Relaxed structures from a DFT study of AlH(CH3)2Cl adsorbed on Al/Ir-terminated IrAl(110)

They can include metastable forms and reference structures, such as a clean host or a free molecule. Learned potentials proposed many of the starting structures, and made any amorphous part.

A slab (Al33C2ClH7Ir32), relaxed in rev-vdW-DF2 with the first 32 atoms held:
75
Lattice="10.4141 0 0 -3.4714 9.8185 0 0 0 25" pbc="T T F"
Ir 0.868 1.227 6
Al 3.471 1.227 6
Ir 6.075 1.227 6
Al 8.678 1.227 6
Al 0 3.682 6
Ir 2.603 3.682 6
Al 5.207 3.682 6
Ir 7.81 3.682 6
Ir -0.868 6.136 6
Al 1.736 6.136 6
Ir 4.339 6.136 6
Al 6.943 6.136 6
Al -1.736 8.591 6
Ir 0.868 8.591 6
Al 3.471 8.591 6
Ir 6.075 8.591 6
Al 0 0 8.126
Ir 2.603 0 8.126
Al 5.207 0 8.126
Ir 7.81 0 8.126
Ir -0.868 2.455 8.126
Al 1.736 2.455 8.126
Ir 4.339 2.455 8.126
Al 6.943 2.455 8.126
Al -1.736 4.909 8.126
Ir 0.868 4.909 8.126
Al 3.471 4.909 8.126
Ir 6.075 4.909 8.126
Ir -2.603 7.364 8.126
Al 0 7.364 8.126
Ir 2.603 7.364 8.126
Al 5.207 7.364 8.126
Ir 0.868 1.225 10.193
Ir 6.075 1.226 10.2
Ir 2.607 3.683 10.205
Ir 7.772 3.703 10.22
Ir -0.868 6.137 10.197
Ir 4.368 6.117 10.217
Ir 0.871 8.586 10.192
Ir 6.081 8.595 10.197
Al 3.466 1.221 10.265
Al 8.678 1.235 10.268
Al -0.008 3.678 10.262
Al 5.191 3.681 10.296
Al 1.747 6.128 10.274
Al 6.953 6.147 10.281
Al -1.727 8.598 10.263
Al 3.474 8.586 10.264
Ir 7.81 0.004 12.271
Ir 4.317 2.427 12.273
Ir -0.86 2.454 12.268
Ir 0.869 4.885 12.266
Ir 2.63 7.339 12.262
Ir -2.567 7.394 12.267
Ir -0.859 9.81 12.278
Ir 6.122 4.888 12.404
Al 5.208 7.395 12.43
Al 0.011 0.018 12.536
Al 1.721 2.43 12.522
Al 6.965 2.438 12.501
Al -1.71 4.904 12.512
Al 0.029 7.359 12.518
Al 1.737 9.78 12.506
Al 3.433 4.888 12.788
H 5.715 5.77 13.714
Al 5.882 4.138 14.967
H 5.099 1.623 15.177
Cl 3.591 4.704 15.158
H 6.878 1.688 15.256
C 5.953 2.229 15.518
H 6.644 6.446 15.919
H 7.955 5.253 15.988
C 6.868 5.388 16.126
H 5.912 2.269 16.622
H 6.647 5.194 17.188

A slab (Al33C2ClH7Ir32), relaxed in rev-vdW-DF2 with the first 32 atoms held:
75
Lattice="10.4141 0 0 -3.4714 9.8185 0 0 0 25" pbc="T T F"
Ir 0.868 1.227 6
Al 3.471 1.227 6
Ir 6.075 1.227 6
Al 8.678 1.227 6
Al 0 3.682 6
Ir 2.603 3.682 6
Al 5.207 3.682 6
Ir 7.81 3.682 6
Ir -0.868 6.136 6
Al 1.736 6.136 6
Ir 4.339 6.136 6
Al 6.943 6.136 6
Al -1.736 8.591 6
Ir 0.868 8.591 6
Al 3.471 8.591 6
Ir 6.075 8.591 6
Al 0 0 8.126
Ir 2.603 0 8.126
Al 5.207 0 8.126
Ir 7.81 0 8.126
Ir -0.868 2.455 8.126
Al 1.736 2.455 8.126
Ir 4.339 2.455 8.126
Al 6.943 2.455 8.126
Al -1.736 4.909 8.126
Ir 0.868 4.909 8.126
Al 3.471 4.909 8.126
Ir 6.075 4.909 8.126
Ir -2.603 7.364 8.126
Al 0 7.364 8.126
Ir 2.603 7.364 8.126
Al 5.207 7.364 8.126
Ir 0.829 1.245 10.221
Ir 6.076 1.231 10.197
Ir 2.572 3.705 10.209
Al 5.199 3.675 10.246
Ir -0.847 6.117 10.234
Ir 4.329 6.145 10.184
Al -1.726 8.6 10.243
Ir 0.871 8.589 10.187
Al 3.465 8.592 10.247
Ir 6.065 8.594 10.184
Al 3.474 1.232 10.266
Al 8.666 1.224 10.306
Al -0.008 3.67 10.344
Ir 7.855 3.656 10.256
Al 1.736 6.144 10.299
Al 6.938 6.137 10.264
Ir 6.01 4.898 12.235
Ir -2.615 7.433 12.239
Ir 2.6 0.011 12.255
Ir 4.343 2.474 12.272
Ir 2.622 7.413 12.275
Ir 4.285 9.772 12.27
Al 1.783 2.439 12.412
Ir 0.89 4.899 12.388
Al 6.917 9.816 12.43
Al 6.909 2.432 12.506
Ir 9.502 2.435 12.521
Al 3.478 4.942 12.493
Al 8.592 4.986 12.45
Al 0.025 7.418 12.462
Al 5.21 7.357 12.523
Al 5.175 0.026 12.571
H 8.482 5.201 14.174
H 0.31 0.486 14.389
C -0.308 1.419 14.432
Al -1.161 3.753 14.681
Cl 0.836 4.828 14.922
H 9.217 1.133 15.008
H 0.368 2.022 15.073
H 7.515 2.655 16.224
C 8.394 3.302 16.381
H 8.046 4.221 16.875
H 9.073 2.782 17.073

A slab (Al33C2ClH7Ir32), relaxed in rev-vdW-DF2 with the first 32 atoms held:
75
Lattice="10.4141 0 0 -3.4714 9.8185 0 0 0 25" pbc="T T F"
Ir 0.868 1.227 6
Al 3.471 1.227 6
Ir 6.075 1.227 6
Al 8.678 1.227 6
Al 0 3.682 6
Ir 2.603 3.682 6
Al 5.207 3.682 6
Ir 7.81 3.682 6
Ir -0.868 6.136 6
Al 1.736 6.136 6
Ir 4.339 6.136 6
Al 6.943 6.136 6
Al -1.736 8.591 6
Ir 0.868 8.591 6
Al 3.471 8.591 6
Ir 6.075 8.591 6
Al 0 0 8.126
Ir 2.603 0 8.126
Al 5.207 0 8.126
Ir 7.81 0 8.126
Ir -0.868 2.455 8.126
Al 1.736 2.455 8.126
Ir 4.339 2.455 8.126
Al 6.943 2.455 8.126
Al -1.736 4.909 8.126
Ir 0.868 4.909 8.126
Al 3.471 4.909 8.126
Ir 6.075 4.909 8.126
Ir -2.603 7.364 8.126
Al 0 7.364 8.126
Ir 2.603 7.364 8.126
Al 5.207 7.364 8.126
Ir 0.913 1.2 10.22
Ir 6.028 1.253 10.24
Ir 2.641 3.657 10.223
Ir 7.803 3.684 10.194
Ir -0.873 6.136 10.194
Ir 4.342 6.135 10.189
Ir 0.84 8.62 10.228
Ir 6.076 8.59 10.192
Al 3.485 1.235 10.33
Al 8.684 1.232 10.252
Al 0 3.677 10.268
Al 5.211 3.687 10.295
Al 1.729 6.138 10.251
Al 6.943 6.141 10.253
Al -1.748 8.573 10.272
Al 3.464 8.599 10.267
Ir 2.583 7.355 12.25
Ir 7.829 0.021 12.252
Ir 9.529 2.452 12.267
Ir 0.864 4.92 12.264
Ir 6.098 4.952 12.264
Ir 7.783 7.339 12.273
Al 1.675 2.491 12.438
Al 3.451 4.953 12.444
Ir -0.934 9.805 12.426
Al 10.382 0.002 12.523
Ir 4.361 2.513 12.533
Al 6.968 2.461 12.466
Al -1.722 4.901 12.542
Al -0.008 7.338 12.462
Al 5.185 7.386 12.516
Al 1.815 9.787 12.638
H -0.85 9.152 13.921
Al 3.423 1.153 14.526
H 5.415 3.934 14.614
C 4.606 3.187 14.656
H 3.73 3.693 15.086
Cl 1.701 9.655 15.156
H 4.987 2.457 15.398
H 1.497 2.323 15.772
C 2.223 1.532 16.023
H 1.643 0.628 16.27
H 2.767 1.844 16.928

A slab (Al33C2ClH7Ir32), relaxed in rev-vdW-DF2 with the first 32 atoms held:
75
Lattice="10.4141 0 0 -3.4714 9.8185 0 0 0 25" pbc="T T F"
Ir 0.868 1.227 6
Al 3.471 1.227 6
Ir 6.075 1.227 6
Al 8.678 1.227 6
Al 0 3.682 6
Ir 2.603 3.682 6
Al 5.207 3.682 6
Ir 7.81 3.682 6
Ir -0.868 6.136 6
Al 1.736 6.136 6
Ir 4.339 6.136 6
Al 6.943 6.136 6
Al -1.736 8.591 6
Ir 0.868 8.591 6
Al 3.471 8.591 6
Ir 6.075 8.591 6
Al 0 0 8.126
Ir 2.603 0 8.126
Al 5.207 0 8.126
Ir 7.81 0 8.126
Ir -0.868 2.455 8.126
Al 1.736 2.455 8.126
Ir 4.339 2.455 8.126
Al 6.943 2.455 8.126
Al -1.736 4.909 8.126
Ir 0.868 4.909 8.126
Al 3.471 4.909 8.126
Ir 6.075 4.909 8.126
Ir -2.603 7.364 8.126
Al 0 7.364 8.126
Ir 2.603 7.364 8.126
Al 5.207 7.364 8.126
Ir 6.12 1.2 10.22
Ir 0.821 1.253 10.24
Ir 2.596 3.684 10.193
Ir 7.848 3.657 10.223
Ir -0.865 6.135 10.189
Ir 4.334 6.136 10.194
Ir 0.869 8.59 10.192
Ir 6.046 8.62 10.229
Al 3.477 1.232 10.252
Al 8.692 1.235 10.33
Al 0.004 3.687 10.295
Al 5.207 3.677 10.268
Al 1.736 6.141 10.253
Al 6.936 6.138 10.251
Al -1.744 8.599 10.267
Al 3.459 8.573 10.272
Ir 2.622 0.022 12.252
Ir 4.322 2.452 12.267
Ir 6.072 4.92 12.264
Ir 0.892 4.952 12.264
Ir 2.576 7.339 12.272
Ir 7.791 7.355 12.25
Al 6.882 2.491 12.439
Al 8.659 4.953 12.445
Ir 4.272 9.804 12.427
Al 5.174 0.002 12.522
Ir -0.847 2.512 12.533
Al 1.76 2.461 12.466
Al 3.486 4.902 12.542
Al 5.2 7.339 12.463
Al -0.022 7.386 12.516
Al -3.393 9.786 12.636
H 4.343 9.153 13.922
Al 8.632 1.15 14.525
H 0.215 3.923 14.617
C -0.599 3.181 14.657
H 8.943 3.695 15.087
Cl 6.906 9.648 15.157
H -0.223 2.449 15.399
H 6.71 2.33 15.764
C 7.435 1.539 16.02
H 6.854 0.639 16.276
H 7.98 1.86 16.921
